Relaxed structures: AgNbO3/PbSn0.5Ti0.5O3 on PbHf0.75Ge0.25O3(001)

Each layer is strained to the substrate's lattice, and an alloy is one ordered cell. In a superlattice, the layers' middles were held while the interfaces relaxed.

Bulk PbSn0.5Ti0.5O3, strained in its (001) plane, started from a⁻a⁻c⁻ tilts (PbSn0.5Ti0.5O3), relaxed in r2SCAN:
{"group": "P-1", "cell": {"a": 5.645, "b": 5.646, "c": 5.667, "alpha": 91.26, "beta": 119.28, "gamma": 119.15}, "sites": [["O", "2i", 0.001, 0.7756, 0.2862], ["O", "2i", 0.0504, 0.7431, 0.7938], ["O", "2i", 0.4894, 0.7148, 0.714], ["Pb", "2i", 0.4888, 0.2495, 0.7382], ["Sn", "1a", 0, 0, 0], ["Ti", "1g", 0, 0.5, 0.5]]}

A superlattice of the two layers (11 Ag, 11 Nb, 72 O, 13 Pb, 6 Sn and 7 Ti atoms), relaxed in r2SCAN:
120
Lattice="5.718 0 0 0 5.718 0 -0.1384 0 46.9987" pbc="T T T"
Ti 2.671 2.938 0.035
Nb 5.558 0.063 0.086
O 4.419 1.567 0.179
O 4.273 4.432 0.172
Ag 0.102 2.92 1.901
O 2.557 2.976 1.945
Ag 2.901 5.697 1.944
O 0.383 0.025 1.955
O 4.165 1.278 3.609
O 4.541 4.098 3.649
Nb 3.163 2.843 3.808
Nb 0.297 0.053 3.938
O 1.305 1.616 4.103
O 1.661 4.516 4.143
O 3.213 2.842 5.805
Ag 0.096 2.922 5.825
O 5.361 5.708 5.802
Ag 2.935 0.003 5.883
O 1.427 1.432 7.496
O 1.432 4.291 7.496
Nb 0 0 7.741
Nb 2.859 2.859 7.741
O 4.286 1.427 7.987
O 4.291 4.286 7.987
O 0.372 0.001 9.677
O 2.487 2.86 9.677
Ag 5.688 2.858 9.677
Ag 2.889 5.717 9.677
O 4.286 1.427 11.366
O 4.291 4.286 11.366
Nb 0 0 11.612
Nb 2.859 2.859 11.612
O 1.427 1.432 11.858
O 1.432 4.291 11.858
Ag 2.829 0.001 13.548
Ag 0.03 2.86 13.548
O 3.231 2.858 13.548
O 5.346 5.717 13.548
O 1.575 1.271 15.2
O 1.302 4.147 15.262
Nb 0.246 5.69 15.425
Nb 3.118 2.879 15.528
O 4.463 1.587 15.709
O 4.152 4.424 15.747
O 0.353 0.034 17.406
Ag 2.845 0.032 17.352
O 2.507 2.732 17.397
Ag 0.044 2.764 17.446
O 4.413 4.078 19.062
O 4.125 1.183 19.159
Nb 5.487 5.612 19.284
Nb 2.645 2.85 19.383
O 1.583 4.377 19.48
O 1.31 1.518 19.639
O 5.496 5.532 21.226
O 3.165 2.796 21.278
Pb 2.693 0.166 21.412
Ag 5.613 2.776 21.426
O 1.383 1.436 23.004
O 1.504 4.265 23.115
Ti 2.819 2.927 23.266
Sn -0.05 5.653 23.257
O 4.147 1.311 23.455
O 4.257 4.15 23.498
Pb 2.833 0.127 25.239
O 2.561 2.719 25.183
Pb 5.636 2.681 25.215
O 0.241 0.075 25.286
O 4.287 1.406 26.989
O 4.307 4.306 27.01
Sn 2.823 2.867 27.223
Ti -0.066 5.646 27.223
O 1.377 4.338 27.429
O 1.362 1.42 27.457
O 5.404 0.052 29.143
Pb 2.721 0.01 29.2
Pb 0.008 2.765 29.178
O 3.103 2.852 29.253
O 1.408 1.46 30.937
O 1.413 4.264 30.937
Sn -0.053 0 31.177
Ti 2.806 2.859 31.177
O 4.199 1.454 31.417
O 4.204 4.258 31.417
O 2.506 2.859 33.102
O 0.225 0 33.208
Pb 5.59 2.858 33.159
Pb 2.859 5.717 33.151
O 4.245 1.399 34.893
O 4.251 4.313 34.893
Ti -0.075 0 35.133
Sn 2.784 2.859 35.133
O 1.318 1.405 35.373
O 1.324 4.319 35.373
Pb 2.71 0.001 37.115
O 5.344 0 37.057
Pb -0.021 2.86 37.106
O 3.062 2.859 37.164
O 1.422 1.398 38.882
O 1.317 4.215 38.883
Sn -0.108 0.003 39.093
Ti 2.791 2.923 39.091
O 4.212 1.518 39.324
O 4.104 4.311 39.298
O 2.506 2.804 41.04
O 0.167 0.12 41.13
Pb 2.71 0.203 41.086
Pb 5.57 2.767 41.099
O 4.256 1.503 42.883
O 4.228 4.392 42.903
Sn 2.73 2.937 43.085
Ti 5.565 5.714 43.062
O 1.297 4.409 43.249
O 1.317 1.456 43.257
Pb 2.481 0.073 45.06
O 5.476 0.121 45.055
Pb 5.483 2.804 45.067
O 3.042 2.923 45.108
O 1.395 1.489 46.806
O 1.303 4.316 46.762
